Relaxed point defects in In3SbS6 (P21/m)

Each is one defect in a periodic cell, named by the atoms that it adds and removes. Nearby atoms may have rearranged, and its site needn't be the most stable one. Unless it was free, the lattice is the bulk crystal's, which may come from another functional.

One S vacancy (In18S35Sb6, charge +2), loosely relaxed in r2SCAN+rVV10:
59
Lattice="10.6563 0 -0.3188 0 11.5802 0 5.4291 0 11.0072" pbc="T T T"
S 6.438 4.67 0.682
S 6.443 8.823 0.691
Sb 3.955 0.963 0.934
S 6.47 0.969 0.855
S 1.332 2.914 0.866
Sb 3.876 4.809 0.883
S 1.293 6.758 0.856
Sb 3.883 8.701 0.885
S 1.333 10.603 0.872
In 10.312 0.965 1.232
In 10.268 4.804 1.174
In 10.271 8.708 1.178
S 9.192 6.755 2.442
S 9.265 2.905 2.565
S 4.466 6.752 2.559
S 9.262 10.605 2.567
S 4.265 2.937 2.701
S 4.268 10.588 2.707
In 6.807 2.843 2.979
In 6.807 10.658 2.99
In 6.922 6.752 3.32
S 12.365 0.964 3.779
S 12.407 4.903 3.916
S 12.402 8.606 3.922
S 6.583 0.964 4.671
S 6.6 4.731 4.725
S 6.594 8.769 4.728
In 4.145 0.961 5.13
In 4.16 4.775 5.237
In 4.155 8.726 5.247
In 11.838 2.903 5.25
In 11.841 10.608 5.253
In 11.906 6.749 5.579
S 9.449 6.762 6.028
S 9.557 2.8 6.156
S 9.563 10.715 6.159
S 3.515 2.825 6.703
S 3.737 6.748 6.729
S 3.521 10.682 6.705
In 9.276 4.84 7.7
In 9.284 8.681 7.712
In 9.154 0.966 7.853
S 11.824 4.882 7.963
S 11.839 8.622 7.964
S 6.715 0.962 8.106
S 6.844 4.802 8.212
S 6.842 8.712 8.213
In 5.794 2.867 9.541
In 5.823 6.758 9.489
In 5.797 10.65 9.546
Sb 12.191 6.747 9.685
S 9.696 2.791 9.767
Sb 12.245 3.035 9.832
S 14.74 4.78 9.821
S 14.739 8.74 9.825
Sb 12.263 10.452 9.834
S 9.709 10.717 9.771
S 14.759 0.973 9.889
S 9.668 6.767 9.862

One S vacancy (In18S35Sb6, charge -2), loosely relaxed in r2SCAN+rVV10:
59
Lattice="10.6563 0 -0.3188 0 11.5802 0 5.4291 0 11.0072" pbc="T T T"
S 1.252 2.839 0.718
S 6.442 4.797 0.83
S 1.294 6.73 0.838
Sb 3.9 0.896 0.923
S 6.438 0.876 0.921
Sb 3.904 8.683 0.892
S 1.316 10.589 0.89
Sb 3.978 4.827 0.963
S 6.405 8.643 0.954
In 10.246 4.791 1.075
In 10.281 0.94 1.202
In 10.247 8.639 1.196
S 9.235 2.896 2.461
S 9.207 6.696 2.464
S 9.257 10.583 2.555
S 4.24 2.899 2.732
S 4.11 6.635 2.728
In 6.712 6.741 2.835
S 4.142 10.664 2.788
In 6.737 10.627 2.877
In 6.793 2.974 2.965
S 12.408 8.594 4.119
S 12.426 1.049 4.154
S 12.388 4.745 4.328
S 6.677 0.969 4.577
S 6.639 4.895 4.616
S 6.583 8.693 4.565
In 4.272 1.005 5.195
In 4.222 4.831 5.231
In 4.216 8.714 5.243
In 11.983 10.592 5.535
In 11.891 2.799 5.943
S 9.312 2.99 5.877
In 11.934 6.75 5.879
S 9.371 6.94 5.945
S 9.602 10.795 6.215
S 4.061 2.901 6.826
S 3.917 6.782 6.79
S 3.74 10.678 6.776
In 9.249 4.934 7.465
In 9.03 1.2 7.606
In 9.352 8.721 7.754
S 11.744 5.099 7.912
S 11.871 8.688 7.952
S 6.66 0.88 8.097
S 6.908 8.702 8.203
S 6.947 4.849 8.28
Sb 12.159 2.22 8.792
In 5.645 2.878 9.336
S 9.771 2.623 9.526
In 5.766 6.753 9.47
In 5.815 10.553 9.549
S 14.729 4.824 9.745
Sb 12.181 6.817 9.783
S 14.775 8.655 9.834
Sb 12.195 11.029 9.773
S 14.762 0.837 9.866
S 9.669 6.852 9.941
S 9.664 10.612 9.935

One S vacancy (In18S35Sb6, charge -1, atomic moments summing to 0.5 μB), relaxed in r2SCAN+rVV10:
59
Lattice="10.6563 0 -0.3188 0 11.5802 0 5.4291 0 11.0072" pbc="T T T"
S 1.276 2.836 0.808
S 6.434 4.817 0.825
S 1.294 6.742 0.807
S 1.281 10.612 0.845
Sb 3.874 0.926 0.913
S 6.434 0.869 0.864
Sb 3.959 4.858 0.945
S 6.393 8.639 0.902
Sb 3.882 8.662 0.899
In 10.252 4.813 1.105
In 10.249 0.947 1.231
In 10.243 8.653 1.158
S 9.241 2.917 2.508
S 9.215 6.725 2.461
S 9.241 10.578 2.551
S 4.254 2.891 2.705
S 4.12 6.68 2.704
S 4.154 10.639 2.748
In 6.721 6.745 2.821
In 6.738 10.61 2.891
In 6.798 2.976 2.96
S 12.405 1.057 4.147
S 12.43 8.621 4.112
S 12.409 4.84 4.195
S 6.654 0.975 4.573
S 6.63 4.884 4.616
S 6.583 8.678 4.565
In 4.241 0.987 5.16
In 4.22 4.864 5.221
In 4.227 8.71 5.288
In 11.977 10.598 5.536
In 12.011 2.951 5.832
In 11.936 6.772 5.848
S 9.372 6.875 5.929
S 9.498 2.856 6.032
S 9.592 10.784 6.204
S 3.914 2.899 6.795
S 3.918 6.773 6.818
S 3.745 10.686 6.793
In 9.27 4.908 7.505
In 9.323 8.69 7.698
In 9.079 1.065 7.808
S 11.779 5.041 7.851
S 11.847 8.649 7.913
S 6.637 0.931 8.09
S 6.927 4.811 8.236
S 6.889 8.702 8.181
Sb 12.205 2.241 9.086
In 5.761 6.747 9.438
In 5.728 2.89 9.451
In 5.77 10.568 9.499
S 9.767 2.67 9.651
S 14.748 4.801 9.758
Sb 12.183 6.798 9.766
S 14.756 8.663 9.802
Sb 12.161 10.949 9.762
S 14.72 0.898 9.882
S 9.67 6.808 9.898
S 9.635 10.641 9.852

One Sb vacancy (In18S36Sb5, charge -3), loosely relaxed in r2SCAN+rVV10:
59
Lattice="10.6563 0 -0.3188 0 11.5802 0 5.4291 0 11.0072" pbc="T T T"
S 6.348 0.974 0.731
S 6.417 4.767 0.835
S 6.419 8.741 0.841
S 1.329 2.895 0.896
Sb 3.906 4.661 0.907
S 1.327 6.761 0.892
Sb 3.908 8.84 0.911
S 1.328 10.618 0.895
In 10.285 0.964 1.205
In 10.319 4.812 1.203
In 10.317 8.702 1.199
S 9.186 6.756 2.435
S 9.2 2.89 2.484
S 9.197 10.619 2.482
S 4.296 6.76 2.714
S 4.216 2.98 2.811
S 4.221 10.534 2.814
In 6.749 2.911 2.964
In 6.753 10.578 2.974
In 6.809 6.742 3.114
S 12.22 0.963 3.966
S 12.179 4.879 3.996
S 12.181 8.64 4
S 6.584 0.96 4.594
S 6.685 4.788 4.683
S 6.682 8.701 4.682
In 4.128 4.787 4.85
In 4.125 8.721 4.847
In 4.094 0.959 4.955
In 11.891 2.92 5.529
In 11.896 10.593 5.544
In 11.93 6.756 5.723
S 9.473 2.903 6.106
S 9.427 6.763 6.124
S 9.471 10.62 6.103
S 3.848 6.755 6.468
S 3.718 2.898 6.552
S 3.726 10.608 6.559
In 9.321 0.97 7.773
In 9.379 4.831 7.808
In 9.371 8.693 7.807
S 11.951 4.911 7.888
S 11.944 8.617 7.9
S 11.857 0.959 8.004
S 6.87 0.968 8.183
S 6.89 4.829 8.223
S 6.884 8.683 8.223
In 5.854 2.91 9.536
In 5.824 6.756 9.531
In 5.853 10.608 9.535
Sb 12.202 6.756 9.685
S 14.821 0.973 9.817
S 9.658 2.968 9.815
S 14.795 4.826 9.839
S 14.797 8.691 9.836
S 9.649 10.549 9.823
Sb 12.158 2.763 9.945
S 9.7 6.759 9.858
Sb 12.144 10.731 9.94

One In vacancy (In17S36Sb6, charge -3), relaxed in r2SCAN+rVV10:
59
Lattice="10.6563 0 -0.3188 0 11.5802 0 5.4291 0 11.0072" pbc="T T T"
Sb 3.907 0.973 0.813
S 6.429 0.965 0.83
S 1.331 2.906 0.895
Sb 3.977 4.793 0.866
S 1.339 6.754 0.888
Sb 3.981 8.723 0.867
S 1.334 10.6 0.898
S 6.469 4.86 0.952
S 6.473 8.653 0.955
In 10.312 4.828 1.181
In 10.315 8.68 1.187
In 10.356 0.964 1.287
S 9.225 2.915 2.497
S 9.217 6.755 2.46
S 9.224 10.596 2.497
S 4.294 2.868 2.792
S 4.293 10.641 2.799
S 4.241 6.756 2.895
In 6.778 6.749 3.024
In 6.825 2.908 3.101
In 6.825 10.586 3.106
S 12.234 0.973 3.772
S 12.226 4.872 3.875
S 12.22 8.645 3.867
S 6.634 0.96 4.723
S 6.64 4.829 4.733
S 6.639 8.668 4.738
In 4.113 0.97 4.932
In 4.11 4.845 4.936
In 4.106 8.673 4.93
In 11.78 2.895 5.342
In 11.772 10.626 5.324
In 11.895 6.759 5.525
S 9.459 6.767 6.002
S 9.515 2.734 6.099
S 9.514 10.791 6.103
S 3.576 2.893 6.513
S 3.569 10.624 6.504
S 3.694 6.756 6.59
In 9.289 4.704 7.474
In 9.294 8.824 7.485
S 11.778 4.865 8.014
S 11.783 8.64 8.02
S 11.679 0.962 8.118
S 6.963 0.966 8.314
S 6.972 4.824 8.297
S 6.968 8.69 8.293
In 5.86 2.803 9.5
In 5.874 6.757 9.531
In 5.864 10.711 9.504
Sb 12.22 2.765 9.74
Sb 12.218 10.732 9.741
S 14.849 4.803 9.786
Sb 12.202 6.751 9.805
S 14.854 8.706 9.791
S 14.715 0.967 9.984
S 9.693 2.951 10.022
S 9.702 6.759 10.007
S 9.692 10.563 10.019

One In vacancy (In17S36Sb6, charge -2, atomic moments summing to 0.7 μB), relaxed in r2SCAN+rVV10:
59
Lattice="10.6563 0 -0.3188 0 11.5802 0 5.4291 0 11.0072" pbc="T T T"
Sb 3.89 0.973 0.829
S 6.415 0.97 0.809
S 1.326 2.905 0.892
Sb 3.966 4.788 0.862
S 6.47 4.829 0.907
S 1.336 6.756 0.885
Sb 3.971 8.722 0.864
S 6.473 8.671 0.912
S 1.328 10.605 0.901
In 10.312 4.82 1.188
In 10.317 8.688 1.196
In 10.35 0.963 1.298
S 9.217 6.753 2.457
S 9.243 2.912 2.55
S 9.241 10.594 2.56
S 4.296 2.87 2.782
S 4.298 10.639 2.786
S 4.274 6.754 2.866
In 6.8 6.747 3.038
In 6.826 2.895 3.082
In 6.826 10.597 3.094
S 12.249 0.974 3.76
S 12.242 4.879 3.86
S 12.236 8.638 3.858
S 6.648 0.96 4.724
S 6.66 4.814 4.724
S 6.656 8.679 4.728
In 4.128 0.972 4.945
In 4.131 4.841 4.941
In 4.127 8.671 4.937
In 11.793 2.905 5.302
In 11.808 10.62 5.294
In 11.898 6.754 5.514
S 9.459 6.784 5.994
S 9.565 2.691 6.189
S 9.593 10.863 6.219
S 3.571 2.895 6.513
S 3.579 10.62 6.505
S 3.689 6.753 6.579
In 9.269 4.737 7.491
In 9.284 8.805 7.524
S 11.657 0.944 8.048
S 11.768 4.866 8.013
S 11.784 8.645 8.024
S 6.964 0.968 8.324
S 6.942 4.828 8.279
S 6.945 8.696 8.281
In 5.841 2.8 9.502
In 5.863 6.76 9.535
In 5.847 10.717 9.512
Sb 12.158 2.793 9.728
Sb 12.179 10.693 9.738
S 14.832 4.792 9.801
Sb 12.201 6.745 9.798
S 14.84 8.71 9.805
S 14.702 0.964 9.988
S 9.656 2.941 10.001
S 9.697 6.756 9.993
S 9.671 10.569 10.008

One interstitial S atom (In18S37Sb6, charge -2), loosely relaxed in r2SCAN+rVV10:
61
Lattice="10.6563 0 -0.3188 0 11.5802 0 5.4291 0 11.0072" pbc="T T T"
S 1.378 6.421 0.482
S 1.381 10.986 0.455
Sb 3.79 0.893 0.806
S 6.388 0.994 0.756
S 1.293 2.895 0.846
S 6.371 4.798 0.751
Sb 3.751 4.996 0.79
S 6.592 8.702 0.77
In 10.191 1.029 1.081
In 10.197 4.77 1.077
In 9.521 8.697 1.097
Sb 2.618 8.748 1.289
S 9.044 6.593 2.38
S 9.037 10.792 2.389
S 9.196 2.901 2.477
S 11.517 8.709 2.538
S 4.077 6.731 2.657
S 4.056 10.673 2.666
S 4.252 2.885 2.792
In 6.6 6.701 2.831
In 6.587 10.599 2.82
In 6.765 2.859 3.004
S 12.404 0.882 4.183
S 12.41 4.896 4.176
S 6.801 8.661 4.462
S 6.688 0.862 4.571
S 6.684 4.866 4.576
In 4.247 1.053 4.982
In 4.244 4.751 5.002
S 2.533 8.675 5.021
In 12.009 2.885 5.706
In 12.171 6.744 5.899
In 12.171 10.604 5.902
S 9.625 10.662 5.945
S 9.526 2.907 6.005
S 9.627 6.744 5.964
In 4.873 8.683 6.005
S 3.887 2.894 6.676
S 4.133 6.506 6.97
S 4.124 10.864 6.957
In 9.335 8.716 7.477
In 9.394 0.974 7.695
In 9.393 4.834 7.687
S 11.94 0.978 7.896
S 11.938 4.835 7.915
S 6.928 1.053 8.02
S 6.937 4.741 8.033
S 11.827 8.678 8.037
S 6.929 8.687 8.083
In 5.712 6.626 9.21
In 5.7 10.748 9.195
In 5.876 2.895 9.43
S 14.867 8.688 9.644
S 14.749 1.072 9.746
S 9.661 2.894 9.706
S 14.754 4.732 9.745
Sb 12.158 2.861 9.769
S 9.653 6.703 9.823
S 9.651 10.689 9.806
Sb 12.138 6.713 9.912
Sb 12.128 10.576 9.904

One interstitial S atom (In18S37Sb6, charge -1, atomic moments summing to 0.7 μB), loosely relaxed in r2SCAN+rVV10:
61
Lattice="10.6563 0 -0.3188 0 11.5802 0 5.4291 0 11.0072" pbc="T T T"
S 1.375 10.913 0.45
S 1.368 6.53 0.568
S 6.396 0.99 0.742
Sb 3.814 0.927 0.808
S 1.301 2.903 0.829
S 6.375 4.831 0.762
Sb 3.759 5.019 0.797
S 6.637 8.679 0.798
In 10.228 1.02 1.073
In 10.221 4.772 1.1
In 9.558 8.67 1.142
Sb 2.813 8.754 1.272
S 9.091 10.775 2.401
S 9.196 2.891 2.464
S 9.159 6.617 2.464
S 11.714 9.065 2.585
S 4.255 2.882 2.747
S 4.084 6.752 2.669
S 4.116 10.686 2.671
In 6.649 6.716 2.791
In 6.635 10.597 2.818
In 6.772 2.859 3.015
S 12.393 4.87 4.137
S 12.38 0.855 4.15
S 6.816 8.653 4.454
S 6.68 0.865 4.573
S 6.663 4.882 4.554
S 12.991 8.596 4.634
In 4.227 1.029 4.959
In 4.226 4.758 5.01
In 11.984 2.859 5.651
In 12.082 6.644 5.919
In 12.104 10.602 5.889
S 9.515 2.895 6.023
S 9.559 6.739 6.003
In 4.882 8.652 5.953
S 9.576 10.647 5.965
S 3.849 2.876 6.654
S 4.065 6.54 6.932
S 4.052 10.788 6.882
In 9.333 8.715 7.541
In 9.365 0.961 7.705
In 9.365 4.824 7.7
S 11.924 0.96 7.914
S 11.92 4.827 7.923
S 6.893 1.042 8.018
S 6.882 8.679 8.039
S 11.851 8.679 8.006
S 6.906 4.764 8.057
In 5.69 10.723 9.193
In 5.734 6.658 9.267
In 5.857 2.897 9.422
S 14.747 1.058 9.744
S 9.669 2.89 9.731
S 14.865 8.688 9.686
Sb 12.176 2.825 9.777
S 14.761 4.773 9.769
S 9.652 6.725 9.819
S 9.653 10.659 9.798
Sb 12.148 6.699 9.887
Sb 12.132 10.561 9.868

One interstitial Sb atom (In18S36Sb7, charge +5), loosely relaxed in r2SCAN+rVV10:
61
Lattice="10.6563 0 -0.3188 0 11.5802 0 5.4291 0 11.0072" pbc="T T T"
S 6.334 4.831 0.669
S 6.435 1.022 0.836
S 1.322 2.922 0.789
S 1.321 6.744 0.776
S 6.435 8.618 0.819
Sb 3.89 0.977 0.901
Sb 3.701 4.834 0.931
Sb 3.889 8.69 0.893
S 1.33 10.62 1.005
In 10.28 0.972 1.272
In 10.327 4.836 1.278
In 10.279 8.679 1.271
S 9.294 2.897 2.586
S 9.283 6.759 2.591
In 6.757 10.592 2.645
S 9.22 10.618 2.593
S 4.262 2.888 2.717
S 4.25 6.778 2.715
S 4.227 10.6 2.71
In 6.835 2.992 2.79
In 6.819 6.623 2.761
S 12.367 4.822 3.908
S 12.238 0.879 4.039
S 12.231 8.744 3.992
S 6.641 4.82 4.547
S 6.555 0.888 4.568
S 6.569 8.735 4.583
In 4.036 8.586 4.915
In 4.041 1.056 4.955
In 4.207 4.822 5.168
In 11.825 2.94 5.457
In 11.84 6.71 5.455
In 11.734 10.579 5.61
S 9.409 2.84 6.083
S 9.424 6.838 6.077
S 9.244 10.638 6.215
Sb 6.677 10.599 6.303
S 3.653 2.87 6.642
S 3.658 6.783 6.632
S 4.192 10.6 6.596
In 9.161 4.846 7.611
S 11.987 8.895 7.785
S 11.957 0.822 7.854
In 9.41 1.054 7.876
S 11.744 4.805 7.944
In 9.446 8.627 7.869
S 6.876 0.807 8.136
S 6.691 4.824 8.1
S 6.912 8.842 8.165
In 5.63 2.986 9.493
In 5.628 6.687 9.482
Sb 12.161 2.929 9.687
Sb 12.168 6.638 9.712
Sb 12.27 10.619 9.703
S 9.629 6.794 9.821
In 5.781 10.618 9.752
S 14.811 1.001 9.863
S 9.622 2.855 9.851
S 14.637 4.841 9.946
S 14.807 8.674 9.863
S 9.738 10.621 9.877

One interstitial Sb atom (In18S36Sb7, charge +3), loosely relaxed in r2SCAN+rVV10:
61
Lattice="10.6563 0 -0.3188 0 11.5802 0 5.4291 0 11.0072" pbc="T T T"
S 6.391 0.992 0.841
S 1.363 2.907 0.771
S 6.395 4.852 0.826
S 1.27 6.769 0.792
S 6.338 8.711 0.809
S 1.265 10.656 0.777
Sb 3.846 1.09 0.941
Sb 3.803 8.743 0.914
In 10.267 8.716 0.932
Sb 3.857 4.851 0.959
In 10.331 1.041 1.129
In 10.346 4.8 1.149
S 9.137 6.829 2.374
S 9.142 10.598 2.371
S 9.304 2.916 2.523
S 4.26 2.936 2.733
In 6.654 6.691 2.848
S 4.119 6.857 2.764
S 4.105 10.53 2.802
In 6.643 10.676 2.83
In 6.843 2.893 3.011
S 12.385 0.941 4.049
S 12.373 4.879 4.037
S 12.071 8.701 4.139
Sb 9.354 8.714 4.337
S 6.699 8.692 4.499
S 6.626 0.925 4.59
S 6.637 4.864 4.598
In 4.161 8.728 5.012
In 4.211 1.016 5.202
In 4.207 4.817 5.169
In 11.886 2.908 5.513
In 12.018 6.679 5.761
In 12.029 10.708 5.772
S 9.45 2.931 6.083
S 9.502 6.801 6.159
S 9.512 10.636 6.153
S 3.711 2.926 6.746
S 3.849 6.831 6.651
S 3.854 10.58 6.69
In 9.243 1.101 7.83
In 9.255 4.764 7.839
S 11.806 0.955 7.982
S 11.821 4.86 7.973
In 9.307 8.724 7.983
S 11.839 8.705 8
S 6.789 0.994 8.096
S 6.8 4.83 8.106
S 6.852 8.696 8.119
In 5.743 2.917 9.426
In 5.77 6.759 9.404
In 5.771 10.643 9.391
S 14.724 8.716 9.659
S 14.713 1.026 9.816
Sb 12.279 2.842 9.776
S 14.726 4.838 9.834
Sb 12.188 6.718 9.812
Sb 12.172 10.591 9.817
S 9.684 2.899 9.938
S 9.645 6.729 9.876
S 9.636 10.673 9.894

One interstitial Sb atom (In18S36Sb7, charge +4, atomic moments summing to 0.7 μB), loosely relaxed in r2SCAN+rVV10:
61
Lattice="10.6563 0 -0.3188 0 11.5802 0 5.4291 0 11.0072" pbc="T T T"
S 6.349 4.839 0.688
S 6.422 1.02 0.808
S 1.325 2.915 0.814
S 1.33 6.741 0.813
S 6.427 8.631 0.798
Sb 3.884 0.981 0.876
Sb 3.736 4.835 0.898
Sb 3.889 8.69 0.872
S 1.326 10.623 1.015
In 10.316 4.831 1.245
In 10.275 0.979 1.267
In 10.281 8.676 1.272
S 9.272 2.909 2.569
S 9.268 6.747 2.575
S 9.208 10.619 2.569
S 4.24 2.896 2.693
S 4.234 6.773 2.69
S 4.224 10.607 2.682
In 6.753 10.596 2.685
In 6.813 2.976 2.814
In 6.804 6.643 2.796
S 12.355 4.82 3.905
S 12.227 0.886 4.014
S 12.221 8.739 3.976
S 6.541 0.928 4.534
S 6.545 8.696 4.546
S 6.621 4.816 4.562
In 4.037 1.053 4.949
In 4.029 8.591 4.916
In 4.189 4.824 5.158
In 11.832 2.925 5.452
In 11.846 6.717 5.453
In 11.837 10.579 5.634
S 9.415 2.858 6.069
S 9.43 6.818 6.069
S 9.33 10.635 6.18
Sb 6.686 10.598 6.331
S 3.658 2.871 6.641
S 3.663 6.783 6.634
S 4.088 10.603 6.562
In 9.179 4.841 7.634
In 9.397 1.043 7.835
In 9.427 8.638 7.834
S 11.969 8.856 7.831
S 11.943 0.858 7.891
S 11.76 4.804 7.936
S 6.718 4.829 8.119
S 6.89 0.881 8.236
S 6.912 8.774 8.257
In 5.677 2.96 9.502
In 5.678 6.705 9.505
Sb 12.168 2.908 9.696
Sb 12.178 6.648 9.719
In 5.78 10.618 9.748
Sb 12.255 10.612 9.737
S 9.635 2.868 9.842
S 9.645 6.785 9.814
S 14.786 0.987 9.872
S 14.663 4.838 9.906
S 14.792 8.679 9.878
S 9.725 10.623 9.866

One interstitial Sb atom (In18S36Sb7, charge +2, atomic moments summing to 0.6 μB), relaxed in r2SCAN+rVV10:
61
Lattice="10.6563 0 -0.3188 0 11.5802 0 5.4291 0 11.0072" pbc="T T T"
S 6.377 1.006 0.813
S 1.334 2.921 0.765
S 6.376 4.841 0.807
S 1.26 6.772 0.773
S 6.338 8.714 0.813
S 1.256 10.665 0.751
Sb 3.806 8.74 0.914
In 10.279 8.72 0.936
Sb 3.844 1.028 0.978
Sb 3.847 4.859 0.969
In 10.316 1.046 1.106
In 10.326 4.8 1.125
S 9.118 6.819 2.356
S 9.132 10.608 2.352
S 9.275 2.915 2.502
S 4.243 2.926 2.732
S 4.108 10.621 2.728
S 4.115 6.833 2.752
In 6.637 6.708 2.864
In 6.642 10.664 2.857
In 6.815 2.893 2.988
S 12.428 0.941 4.077
S 12.415 4.878 4.068
S 12.215 8.7 4.17
Sb 9.364 8.696 4.304
S 6.719 8.696 4.52
S 6.636 0.939 4.591
S 6.632 4.855 4.593
In 4.181 8.684 5.101
In 4.229 4.824 5.244
In 4.239 0.994 5.265
In 11.903 2.906 5.532
In 12.042 6.699 5.78
In 12.053 10.684 5.782
S 9.462 2.936 6.058
S 9.509 6.801 6.139
S 9.525 10.633 6.136
S 3.731 2.913 6.786
S 3.862 6.779 6.778
S 3.873 10.602 6.779
In 9.251 1.104 7.817
In 9.262 4.751 7.842
S 11.811 0.946 7.963
S 11.828 4.877 7.957
In 9.306 8.724 7.952
S 11.845 8.704 7.992
S 6.795 1.003 8.09
S 6.8 4.83 8.099
S 6.847 8.703 8.123
In 5.727 2.92 9.413
In 5.735 6.76 9.377
In 5.72 10.658 9.354
S 14.711 8.718 9.676
S 14.701 1.024 9.803
S 9.649 2.914 9.839
Sb 12.203 2.857 9.761
S 14.712 4.846 9.821
Sb 12.177 6.717 9.805
Sb 12.165 10.596 9.81
S 9.639 6.751 9.866
S 9.636 10.654 9.876

One interstitial In atom (In19S36Sb6, charge +3), loosely relaxed in r2SCAN+rVV10:
61
Lattice="10.6563 0 -0.3188 0 11.5802 0 5.4291 0 11.0072" pbc="T T T"
S 6.373 4.821 0.702
S 6.422 1.016 0.802
S 1.321 2.909 0.819
S 1.321 6.743 0.809
S 6.42 8.63 0.801
Sb 3.891 0.974 0.856
Sb 3.782 4.837 0.894
Sb 3.886 8.692 0.854
S 1.329 10.614 1.027
In 10.308 4.83 1.211
In 10.276 0.976 1.263
In 10.274 8.673 1.256
S 9.189 10.614 2.538
S 9.26 2.914 2.552
S 9.258 6.742 2.556
S 4.252 2.892 2.692
S 4.245 6.769 2.687
S 4.209 10.611 2.665
In 6.739 10.604 2.731
In 6.812 2.954 2.875
In 6.807 6.685 2.86
S 12.331 4.835 3.895
S 12.194 0.885 4.009
S 12.193 8.762 4.009
S 6.522 0.913 4.554
S 6.607 4.826 4.582
S 6.526 8.723 4.56
In 4.021 1.025 4.925
In 4.019 8.625 4.924
In 4.163 4.82 5.13
In 11.83 2.929 5.44
In 11.841 6.729 5.465
In 11.87 10.61 5.704
S 9.418 2.857 6.069
S 9.422 6.799 6.071
S 9.307 10.625 6.157
In 6.674 10.607 6.352
S 4.041 10.612 6.546
S 3.649 2.862 6.614
S 3.665 6.781 6.616
In 9.201 4.829 7.654
In 9.409 1.012 7.807
In 9.413 8.648 7.802
S 11.949 0.839 7.876
S 11.781 4.821 7.931
S 11.947 8.813 7.86
S 6.737 4.819 8.133
S 6.916 0.863 8.233
S 6.927 8.781 8.249
In 5.701 2.933 9.501
In 5.697 6.721 9.489
Sb 12.182 2.949 9.717
Sb 12.187 6.675 9.729
In 5.821 10.62 9.747
S 9.648 2.88 9.821
S 9.654 6.765 9.822
Sb 12.262 10.615 9.761
S 14.798 0.975 9.864
S 14.675 4.829 9.874
S 14.799 8.69 9.856
S 9.732 10.622 9.877

One interstitial In atom (In19S36Sb6, charge +1), relaxed in r2SCAN+rVV10:
61
Lattice="10.6563 0 -0.3188 0 11.5802 0 5.4291 0 11.0072" pbc="T T T"
S 1.303 6.767 0.711
S 1.289 10.653 0.716
S 6.391 0.974 0.821
S 1.33 2.918 0.773
S 6.401 4.843 0.81
S 6.367 8.7 0.804
Sb 3.818 8.711 0.906
In 10.305 8.698 0.926
Sb 3.844 0.987 0.955
Sb 3.866 4.848 0.953
In 10.303 1.023 1.093
In 10.31 4.806 1.096
S 9.195 6.796 2.332
S 9.174 10.607 2.308
S 9.267 2.905 2.48
S 4.262 2.915 2.725
S 4.167 6.803 2.733
S 4.146 10.62 2.72
In 6.718 6.727 2.865
In 6.698 10.669 2.856
In 6.822 2.897 2.987
S 12.459 0.936 4.127
S 12.459 4.874 4.109
S 12.158 8.706 4.189
In 9.437 8.735 4.312
S 6.777 8.704 4.494
S 6.671 0.941 4.594
S 6.677 4.861 4.589
In 4.219 8.698 5.063
In 4.273 4.836 5.242
In 4.273 0.981 5.268
In 11.966 2.907 5.599
In 12.056 6.712 5.801
In 12.076 10.68 5.836
S 9.507 2.929 6.051
S 9.541 6.76 6.174
S 9.558 10.673 6.184
S 3.819 2.915 6.79
S 3.897 6.782 6.777
S 3.908 10.602 6.8
In 9.299 1.094 7.807
In 9.306 4.769 7.8
In 9.333 8.713 7.901
S 11.887 0.975 7.987
S 11.874 4.851 7.985
S 11.873 8.705 8.012
S 6.83 1.008 8.091
S 6.844 4.816 8.101
S 6.876 8.707 8.094
In 5.752 6.76 9.323
In 5.74 10.657 9.323
In 5.754 2.914 9.4
S 14.738 8.708 9.662
S 14.728 1.02 9.787
Sb 12.248 2.898 9.78
S 14.739 4.835 9.779
Sb 12.207 6.756 9.827
Sb 12.197 10.635 9.837
S 9.689 2.91 9.851
S 9.67 6.76 9.88
S 9.66 10.649 9.889

One interstitial In atom (In19S36Sb6, charge +2, atomic moments summing to 0.7 μB), relaxed in r2SCAN+rVV10:
61
Lattice="10.6563 0 -0.3188 0 11.5802 0 5.4291 0 11.0072" pbc="T T T"
Sb 3.881 0.973 0.845
S 6.414 0.998 0.79
S 6.382 4.828 0.767
S 1.329 6.735 0.835
S 6.417 8.653 0.788
S 1.326 2.902 0.851
Sb 3.818 4.834 0.895
Sb 3.879 8.686 0.85
S 1.332 10.608 1.008
In 10.309 4.826 1.223
In 10.295 0.976 1.292
In 10.296 8.665 1.282
S 9.247 2.918 2.555
S 9.256 6.736 2.561
S 9.198 10.61 2.551
S 4.227 2.887 2.689
S 4.219 6.771 2.684
S 4.206 10.619 2.656
In 6.743 10.608 2.738
In 6.792 2.971 2.855
In 6.794 6.667 2.853
S 12.195 0.928 3.939
S 12.31 4.834 3.9
S 12.205 8.732 3.95
S 6.532 0.949 4.518
S 6.529 8.691 4.518
S 6.59 4.819 4.592
In 4.026 1.029 4.894
In 4.027 8.621 4.901
In 4.146 4.821 5.114
In 11.825 2.916 5.439
In 11.838 6.741 5.458
In 11.873 10.621 5.631
S 9.414 2.867 6.069
S 9.419 6.798 6.066
S 9.314 10.619 6.172
In 6.671 10.61 6.341
S 3.981 10.615 6.512
S 3.644 2.858 6.594
S 3.663 6.786 6.601
In 9.229 4.836 7.662
In 9.392 1.019 7.809
In 9.396 8.642 7.808
S 11.935 0.898 7.91
S 11.799 4.825 7.93
S 11.937 8.744 7.913
S 6.775 4.824 8.152
S 6.903 0.904 8.279
S 6.909 8.75 8.284
In 5.738 2.93 9.53
In 5.734 6.718 9.517
Sb 12.199 2.908 9.708
Sb 12.204 6.726 9.711
In 5.795 10.617 9.734
S 9.665 2.892 9.834
S 9.667 6.765 9.834
Sb 12.256 10.608 9.756
S 14.786 0.972 9.901
S 14.713 4.824 9.871
S 14.789 8.676 9.89
S 9.718 10.622 9.867
